Relaxed structures: Ibam SiSe2(010) on F-43m TiCoSb(110)

2 cells of SiSe2(010) on 3 of TiCoSb(110), with [001] along [001]; the film is strained by +3.1% and −0.2% in the plane and −1.6% along its normal. The learned potential PET-MAD placed the film on the substrate, for up to three pairs of terminations. DFT then relaxed up to 6 Å on each side of the interface, with the rest of the substrate held and the rest of the film rigid, and the same atoms of each slab alone.

The interface (33 Co, 33 Sb, 32 Se, 16 Si and 33 Ti atoms), relaxed in r2SCAN+rVV10:
147
Lattice="0 5.8395 0 -12.3875 0 0 0 0 53.76" pbc="T T F"
Sb -8.262 2.806 6.806
Sb -4.133 2.806 6.806
Sb -0.004 2.806 6.806
Ti -8.26 5.751 7.119
Ti -4.13 5.751 7.119
Ti -0.001 5.751 7.119
Co -10.327 4.296 7.152
Co -6.198 4.296 7.152
Co -2.069 4.296 7.152
Co -8.261 1.406 9.033
Co -4.132 1.406 9.033
Co -0.003 1.406 9.033
Ti -10.322 2.919 8.964
Ti -6.192 2.919 8.964
Ti -2.063 2.919 8.964
Sb -10.325 5.836 9.08
Sb -6.196 5.836 9.08
Sb -2.067 5.836 9.08
Sb -8.26 2.91 11.071
Sb -4.131 2.91 11.071
Sb -0.002 2.91 11.071
Co -10.325 4.369 11.122
Co -6.196 4.369 11.122
Co -2.066 4.369 11.122
Ti -12.386 5.83 11.111
Ti -8.257 5.83 11.111
Ti -4.128 5.83 11.111
Sb -10.323 0 13.147
Sb -6.194 0 13.147
Sb -2.065 0 13.147
Co -8.258 1.46 13.147
Co -4.129 1.46 13.147
Co 0 1.46 13.147
Ti -10.323 2.92 13.147
Ti -6.194 2.92 13.147
Ti -2.065 2.92 13.147
Ti -8.258 0 15.211
Ti -4.129 0 15.211
Ti 0 0 15.211
Sb -8.258 2.92 15.211
Sb -4.129 2.92 15.211
Sb 0 2.92 15.211
Co -10.323 4.38 15.211
Co -6.194 4.38 15.211
Co -2.065 4.38 15.211
Sb -10.323 0 17.276
Sb -6.194 0 17.276
Sb -2.065 0 17.276
Co -8.258 1.46 17.276
Co -4.129 1.46 17.276
Co 0 1.46 17.276
Ti -10.323 2.92 17.276
Ti -6.194 2.92 17.276
Ti -2.065 2.92 17.276
Ti -8.258 0 19.34
Ti -4.129 0 19.34
Ti 0 0 19.34
Sb -8.258 2.92 19.34
Sb -4.129 2.92 19.34
Sb 0 2.92 19.34
Co -10.323 4.38 19.34
Co -6.194 4.38 19.34
Co -2.065 4.38 19.34
Sb -10.323 0 21.405
Sb -6.194 0 21.405
Sb -2.065 0 21.405
Co -8.258 1.46 21.405
Co -4.129 1.46 21.405
Co 0 1.46 21.405
Ti -10.323 2.92 21.405
Ti -6.194 2.92 21.405
Ti -2.065 2.92 21.405
Co -6.193 4.386 23.448
Ti -8.259 5.834 23.449
Ti -4.123 5.829 23.447
Sb -12.384 2.907 23.5
Sb -8.252 2.918 23.474
Sb -4.135 2.914 23.473
Co -10.325 4.381 23.464
Co -2.061 4.373 23.457
Ti -0.001 5.829 23.464
Sb -10.313 0.031 25.489
Sb -2.069 0.005 25.497
Sb -6.189 0.051 25.458
Co -4.119 1.435 25.532
Co -8.259 1.454 25.541
Co -12.385 1.435 25.593
Ti -2.106 2.923 25.563
Ti -10.28 2.953 25.581
Ti -6.185 2.969 25.578
Co -6.171 4.419 27.43
Co -2.09 4.389 27.501
Co -10.346 4.454 27.518
Ti -8.22 5.835 27.535
Ti -4.132 5.788 27.527
Ti -0.021 5.769 27.546
Sb -12.372 2.934 27.613
Sb -4.141 2.812 27.709
Sb -8.245 2.89 27.688
Se -10.484 0.489 29.141
Se -6.178 5.803 29.42
Se -1.831 4.873 29.705
Si -0.368 2.971 30.369
Si -12.157 5.781 30.616
Se -8.045 2.936 31.184
Si -6.258 1.547 31.259
Si -6.283 4.362 31.29
Se -4.489 2.962 31.51
Se -11.347 4.098 31.841
Se -0.809 1.378 32.023
Se -6.46 0.053 32.953
Se -9.728 0.302 35.065
Se -3.534 0.302 35.065
Se -7.162 3.243 35.063
Se -0.968 3.243 35.063
Si -8.445 1.773 36.249
Si -2.252 1.773 36.249
Si -8.444 4.691 36.269
Si -2.251 4.691 36.269
Se -7.165 0.325 37.455
Se -0.971 0.325 37.455
Se -9.725 3.222 37.456
Se -3.532 3.222 37.456
Se -10.259 0.323 39.805
Se -4.065 0.323 39.805
Se -6.631 3.222 39.807
Se -0.437 3.222 39.807
Si -11.541 1.771 41.011
Si -5.348 1.771 41.011
Si -11.542 4.693 40.99
Si -5.348 4.693 40.99
Se -6.629 0.303 42.198
Se -0.435 0.303 42.198
Se -10.261 3.244 42.197
Se -4.068 3.244 42.197
Se -9.721 0.307 44.565
Se -3.527 0.307 44.565
Se -7.166 3.224 44.563
Se -0.973 3.224 44.563
Si -8.445 1.767 45.764
Si -2.251 1.767 45.764
Si -8.442 4.685 45.763
Si -2.248 4.685 45.763
Se -7.186 0.307 46.977
Se -0.993 0.307 46.977
Se -9.704 3.229 46.976
Se -3.51 3.229 46.976

The strained slab of Ibam SiSe2(010) alone (32 Se and 16 Si atoms), relaxed in r2SCAN+rVV10:
48
Lattice="0 5.8395 0 -12.3875 0 0 0 0 30.24" pbc="T T F"
Se -10.185 0.228 6.769
Se -3.97 0.202 6.78
Se -6.488 3.122 6.773
Se -0.315 3.148 6.782
Si -11.439 1.687 7.988
Si -5.234 1.661 7.989
Si -11.436 4.604 7.987
Si -5.232 4.58 7.989
Se -6.514 0.201 9.185
Se -0.321 0.224 9.192
Se -10.151 3.147 9.18
Se -3.958 3.12 9.191
Se -9.617 0.21 11.56
Se -3.423 0.21 11.56
Se -7.051 3.151 11.557
Se -0.857 3.151 11.557
Si -8.334 1.68 12.743
Si -2.141 1.68 12.743
Si -8.334 4.598 12.764
Si -2.14 4.598 12.764
Se -7.054 0.232 13.95
Se -0.86 0.232 13.95
Se -9.614 3.13 13.95
Se -3.421 3.13 13.95
Se -10.148 0.231 16.299
Se -3.954 0.231 16.299
Se -6.52 3.129 16.301
Se -0.326 3.129 16.301
Si -11.43 1.679 17.505
Si -5.237 1.679 17.505
Si -11.431 4.6 17.485
Si -5.237 4.6 17.485
Se -6.518 0.21 18.692
Se -0.324 0.21 18.692
Se -10.15 3.152 18.691
Se -3.957 3.152 18.691
Se -9.61 0.215 21.059
Se -3.416 0.215 21.059
Se -7.055 3.132 21.058
Se -0.862 3.132 21.058
Si -8.334 1.675 22.259
Si -2.14 1.675 22.259
Si -8.331 4.592 22.257
Si -2.137 4.592 22.257
Se -7.075 0.215 23.471
Se -0.882 0.215 23.471
Se -9.593 3.136 23.471
Se -3.4 3.136 23.471
